Relaxed structures from a DFT study of the aqueous cleavage of the Si-Ge bond of SiH3-GeH3 (a cluster model of SiGe) by water; 3 further explicit waters

They can include metastable forms and fragments. Learned potentials proposed many of the starting structures.

The products' complex (1 Ge, 14 H, 4 O and 1 Si atoms, singlet), relaxed in B3LYP-D4 in a continuum of water:
20
pbc="F F F"
Si 0.284 1.724 2.1
Ge 0.877 -2.223 0.624
O -2.331 0.534 -0.45
O -0.95 -0.578 -2.528
O -0.092 1.608 0.494
O 1.335 0.691 -1.668
H -0.112 0.498 2.836
H -0.398 2.888 2.723
H 1.75 1.915 2.182
H 1.208 -2.664 -0.812
H 1.048 -3.421 1.577
H -0.572 -1.718 0.689
H -2.657 -0.182 0.117
H -1.92 0.08 -1.23
H -1.192 -0.222 -3.396
H -0.081 -0.157 -2.308
H -0.974 1.225 0.213
H 0.932 1.038 -0.837
H 1.836 -1.097 1.048
H 2.01 0.061 -1.374

An intermediate (1 Ge, 14 H, 4 O and 1 Si atoms, singlet), relaxed in B3LYP-D4 in a continuum of water:
20
pbc="F F F"
Si 2.694 -0.931 -1.352
Ge -1.062 -1.743 0.908
O 0.062 1.621 2.049
O -0.021 1.747 -0.514
O -2.5 1.187 -0.872
O 1.096 -0.493 -1.182
H 3.323 0.122 -2.179
H 3.364 -1.009 -0.031
H 2.801 -2.247 -2.029
H -0.994 -0.9 2.276
H -2.509 -1.162 0.506
H -1.646 -3.055 1.599
H -0.27 0.716 2.23
H 0.062 1.739 0.511
H 0.957 1.641 2.424
H -1.014 1.561 -0.71
H -2.737 1.016 -1.798
H -2.59 0.32 -0.422
H 0.502 -1.056 -0.58
H 0.483 0.925 -0.836

An intermediate (1 Ge, 14 H, 4 O and 1 Si atoms, singlet), relaxed in B3LYP-D4 in a continuum of water:
20
pbc="F F F"
Si -0.302 1.187 0.931
Ge -2.033 1.898 2.731
O -0.206 -0.363 -2.563
O 0.678 -2.645 -2.087
O 0.894 0.601 -0.364
O 1.792 -1.855 -0.009
H 0.764 1.309 1.963
H -0.666 2.402 0.149
H -1.048 -0.087 0.751
H -2.195 0.977 4.003
H -3.546 2.036 2.303
H -1.821 3.296 3.434
H 0.174 0.049 -3.355
H 0.213 0.103 -1.772
H 1.193 -2.407 -1.185
H 0.256 -1.714 -2.378
H -0.05 -3.254 -1.871
H 1.608 1.232 -0.551
H 1.533 -0.882 -0.084
H 2.761 -1.883 -0.046
